Relaxed structures: Pnnm Pd2B(110) on P-3m1 CaZn2As2(0001)

4 cells of Pd2B(110) on 6 of CaZn2As2(0001), with [1-10] along [1-100]; the film is strained by +2.9% and −1.2% in the plane and −0.1% along its normal. The learned potential PET-MAD placed the film on the substrate, for up to three pairs of terminations. DFT then relaxed up to 6 Å on each side of the interface, with the rest of the substrate held and the rest of the film rigid, and the same atoms of each slab alone.

The interface (48 As, 32 B, 24 Ca, 64 Pd and 48 Zn atoms), relaxed in r2SCAN+rVV10:
216
Lattice="0 7.1596 0 -12.4007 0 0 0 0 53.76" pbc="T T F"
Zn -10.334 1.195 6.855
Zn -6.2 1.195 6.855
Zn -2.067 1.195 6.855
Zn -8.267 4.774 6.855
Zn -4.133 4.774 6.855
Zn 0 4.774 6.855
As -8.27 2.387 7.228
As -4.136 2.387 7.228
As -0.003 2.387 7.228
As -10.337 5.967 7.228
As -6.203 5.967 7.228
As -2.07 5.967 7.228
Ca -12.398 0.005 9.168
Ca -8.265 0.005 9.168
Ca -4.131 0.005 9.168
Ca -10.332 3.585 9.168
Ca -6.198 3.585 9.168
Ca -2.064 3.585 9.168
As -10.334 1.193 10.969
As -6.2 1.193 10.969
As -2.067 1.193 10.969
As -8.267 4.773 10.969
As -4.134 4.773 10.969
As 0 4.773 10.969
Zn -8.267 2.386 11.736
Zn -4.134 2.386 11.736
Zn 0 2.386 11.736
Zn -10.334 5.966 11.736
Zn -6.2 5.966 11.736
Zn -2.067 5.966 11.736
Zn -10.334 1.193 13.55
Zn -6.2 1.193 13.55
Zn -2.067 1.193 13.55
Zn -8.267 4.773 13.55
Zn -4.134 4.773 13.55
Zn 0 4.773 13.55
As -8.267 2.386 14.323
As -4.134 2.386 14.323
As 0 2.386 14.323
As -10.334 5.966 14.323
As -6.2 5.966 14.323
As -2.067 5.966 14.323
Ca -8.267 0 16.125
Ca -4.134 0 16.125
Ca 0 0 16.125
Ca -10.334 3.58 16.125
Ca -6.2 3.58 16.125
Ca -2.067 3.58 16.125
As -10.334 1.193 17.927
As -6.2 1.193 17.927
As -2.067 1.193 17.927
As -8.267 4.773 17.927
As -4.134 4.773 17.927
As 0 4.773 17.927
Zn -8.267 2.386 18.699
Zn -4.134 2.386 18.699
Zn 0 2.386 18.699
Zn -10.334 5.966 18.699
Zn -6.2 5.966 18.699
Zn -2.067 5.966 18.699
Zn -10.334 1.193 20.513
Zn -6.2 1.193 20.513
Zn -2.067 1.193 20.513
Zn -8.267 4.773 20.513
Zn -4.134 4.773 20.513
Zn 0 4.773 20.513
As -8.267 2.386 21.285
As -4.134 2.386 21.285
As 0 2.386 21.285
As -10.334 5.966 21.285
As -6.2 5.966 21.285
As -2.067 5.966 21.285
Ca -8.267 0 23.087
Ca -4.134 0 23.087
Ca 0 0 23.087
Ca -10.334 3.58 23.087
Ca -6.2 3.58 23.087
Ca -2.067 3.58 23.087
As -10.334 1.193 24.889
As -6.2 1.193 24.889
As -2.067 1.193 24.889
As -8.267 4.773 24.889
As -4.134 4.773 24.889
As 0 4.773 24.889
Zn -8.267 2.386 25.662
Zn -4.134 2.386 25.662
Zn 0 2.386 25.662
Zn -10.334 5.966 25.662
Zn -6.2 5.966 25.662
Zn -2.067 5.966 25.662
Zn -10.334 1.193 27.476
Zn -6.2 1.193 27.476
Zn -2.067 1.193 27.476
Zn -8.267 4.773 27.476
Zn -4.134 4.773 27.476
Zn 0 4.773 27.476
As -4.134 2.389 28.235
As -10.334 5.958 28.241
As -6.205 5.971 28.232
As -2.062 5.972 28.232
As -12.396 2.389 28.254
As -8.271 2.389 28.254
Ca -12.368 0.005 30.049
Ca -8.296 0.006 30.046
Ca -6.192 3.617 30.026
Ca -2.075 3.619 30.025
Ca -4.135 7.153 30.032
Ca -10.335 3.589 30.082
As -2.05 1.249 31.689
As -6.217 1.251 31.7
As -10.327 1.255 31.942
As -8.252 4.805 31.894
As -4.133 4.753 31.945
As -0.017 4.803 31.902
Zn -10.332 5.928 32.529
Zn -6.193 5.94 32.5
Zn -2.078 5.939 32.505
Zn -4.126 2.407 32.666
Zn -8.12 2.566 32.776
Zn -0.147 2.553 32.769
Pd -8.77 0.444 33.979
Pd -11.84 0.453 33.987
Pd -5.646 0.675 34.081
Pd -2.557 0.691 34.085
Pd -4.103 5.29 34.733
Pd -0.998 5.318 34.944
Pd -7.207 5.321 34.963
B -5.655 3.917 35.23
B -2.551 3.915 35.227
Pd -10.303 5.361 35.164
B -11.841 3.945 35.272
B -8.764 3.946 35.272
B -7.209 0.334 35.381
B -4.102 0.291 35.389
B -0.998 0.33 35.385
B -10.302 0.396 35.37
Pd -7.251 2.563 35.448
Pd -10.301 2.566 35.499
Pd -4.106 2.583 35.523
Pd -0.953 2.565 35.456
Pd -5.652 0.112 36.738
Pd -2.553 0.109 36.739
Pd -11.86 0.168 36.731
Pd -8.745 0.171 36.729
Pd -5.644 4.402 37.295
Pd -2.56 4.4 37.292
Pd -11.866 4.402 37.352
Pd -8.74 4.4 37.352
Pd -10.302 2.039 38.448
Pd -7.2 2.05 38.447
Pd -1.004 2.05 38.448
Pd -4.102 2.055 38.46
B -10.303 4.194 38.738
B -7.188 4.206 38.729
B -4.102 4.214 38.712
B -1.017 4.206 38.728
B -11.857 0.62 38.771
B -8.748 0.619 38.771
B -5.646 0.63 38.761
B -2.558 0.629 38.762
Pd -10.303 6.354 39.041
Pd -7.19 6.357 39.035
Pd -1.014 6.357 39.036
Pd -4.102 6.36 39.054
Pd -11.853 3.972 40.118
Pd -8.753 3.972 40.118
Pd -5.652 3.972 40.118
Pd -2.552 3.972 40.118
Pd -11.853 1.122 40.787
Pd -8.752 1.122 40.787
Pd -5.652 1.122 40.787
Pd -2.552 1.122 40.787
Pd -10.302 5.905 41.877
Pd -7.202 5.905 41.877
Pd -4.102 5.905 41.877
Pd -1.002 5.905 41.877
B -10.304 0.913 42.177
B -7.203 0.913 42.177
B -4.103 0.913 42.177
B -1.003 0.913 42.177
B -11.853 4.493 42.169
B -8.753 4.493 42.169
B -5.653 4.493 42.169
B -2.553 4.493 42.169
Pd -10.301 3.084 42.497
Pd -7.201 3.084 42.497
Pd -4.101 3.084 42.497
Pd -1.001 3.084 42.497
Pd -11.854 0.707 43.57
Pd -8.754 0.707 43.57
Pd -5.654 0.707 43.57
Pd -2.554 0.707 43.57
Pd -11.851 5.019 44.191
Pd -8.751 5.019 44.191
Pd -5.651 5.019 44.191
Pd -2.551 5.019 44.191
Pd -10.303 2.598 45.386
Pd -7.203 2.598 45.386
Pd -4.103 2.598 45.386
Pd -1.002 2.598 45.386
B -10.302 4.793 45.617
B -7.202 4.793 45.617
B -4.101 4.793 45.617
B -1.001 4.793 45.617
B -11.856 1.233 45.679
B -8.756 1.233 45.679
B -5.656 1.233 45.679
B -2.556 1.233 45.679
Pd -10.304 6.995 45.883
Pd -7.204 6.995 45.883
Pd -4.104 6.995 45.883
Pd -1.004 6.995 45.883
Pd -11.853 4.638 46.908
Pd -8.753 4.638 46.908
Pd -5.653 4.638 46.908
Pd -2.553 4.638 46.908

The strained slab of Pnnm Pd2B(110) alone (32 B and 64 Pd atoms), relaxed in r2SCAN+rVV10:
96
Lattice="0 7.1596 0 -12.4007 0 0 0 0 25.92" pbc="T T F"
Pd -11.853 0.69 6.525
Pd -8.753 0.689 6.525
Pd -5.653 0.688 6.525
Pd -2.553 0.692 6.526
Pd -10.303 5.483 7.565
Pd -7.203 5.483 7.564
Pd -4.103 5.483 7.564
Pd -1.003 5.484 7.565
B -11.853 4.077 7.749
B -8.753 4.077 7.749
B -5.653 4.077 7.749
B -2.553 4.077 7.749
B -10.303 0.511 7.835
B -7.203 0.511 7.835
B -4.103 0.511 7.835
B -1.002 0.511 7.835
Pd -10.303 2.703 8.002
Pd -7.203 2.703 8.002
Pd -4.103 2.703 8.002
Pd -1.002 2.704 8.002
Pd -11.853 0.249 9.227
Pd -8.753 0.25 9.227
Pd -5.653 0.25 9.227
Pd -2.553 0.249 9.227
Pd -11.853 4.506 9.846
Pd -8.753 4.507 9.846
Pd -5.653 4.507 9.846
Pd -2.553 4.506 9.846
Pd -10.303 2.129 10.915
Pd -7.203 2.129 10.915
Pd -4.103 2.128 10.915
Pd -1.003 2.128 10.914
B -10.303 4.285 11.238
B -7.203 4.285 11.238
B -4.103 4.285 11.238
B -1.003 4.285 11.238
B -11.853 0.716 11.258
B -8.753 0.716 11.258
B -5.653 0.716 11.258
B -2.553 0.716 11.258
Pd -10.303 6.445 11.55
Pd -7.203 6.445 11.55
Pd -4.103 6.445 11.55
Pd -1.002 6.445 11.55
Pd -11.853 4.062 12.617
Pd -8.753 4.062 12.617
Pd -5.653 4.062 12.617
Pd -2.553 4.062 12.617
Pd -11.853 1.211 13.286
Pd -8.753 1.211 13.286
Pd -5.653 1.211 13.286
Pd -2.553 1.211 13.286
Pd -10.303 5.995 14.376
Pd -7.203 5.995 14.376
Pd -4.103 5.995 14.376
Pd -1.002 5.995 14.376
B -10.304 1.003 14.676
B -7.204 1.003 14.676
B -4.104 1.003 14.676
B -1.004 1.003 14.676
B -11.854 4.583 14.667
B -8.754 4.583 14.667
B -5.654 4.583 14.667
B -2.553 4.583 14.667
Pd -10.302 3.173 14.996
Pd -7.202 3.173 14.996
Pd -4.102 3.173 14.996
Pd -1.002 3.173 14.996
Pd -11.855 0.796 16.069
Pd -8.755 0.796 16.069
Pd -5.654 0.796 16.069
Pd -2.554 0.796 16.069
Pd -11.852 5.108 16.69
Pd -8.752 5.108 16.69
Pd -5.651 5.108 16.69
Pd -2.551 5.108 16.69
Pd -10.303 2.688 17.885
Pd -7.203 2.688 17.885
Pd -4.103 2.688 17.885
Pd -1.003 2.688 17.885
B -10.302 4.883 18.116
B -7.202 4.883 18.116
B -4.102 4.883 18.116
B -1.002 4.883 18.116
B -11.857 1.323 18.178
B -8.757 1.323 18.178
B -5.657 1.323 18.178
B -2.556 1.323 18.178
Pd -10.305 7.085 18.382
Pd -7.205 7.085 18.382
Pd -4.105 7.085 18.382
Pd -1.004 7.085 18.382
Pd -11.854 4.728 19.407
Pd -8.754 4.728 19.407
Pd -5.653 4.728 19.407
Pd -2.553 4.728 19.407
